Relaxed structures from a DFT study of WP (Pnma)

They can include metastable forms and reference structures, such as a clean host or a free molecule. Learned potentials proposed many of the starting structures, and made any amorphous part.

A crystal (WP), relaxed in rev-vdW-DF2:
{"group": "Pnma", "cell": {"a": 5.765, "b": 3.263, "c": 6.228}, "sites": [["P", "4c", 0.1853, 0.75, 0.0667], ["W", "4c", 0.0139, 0.75, 0.688]]}
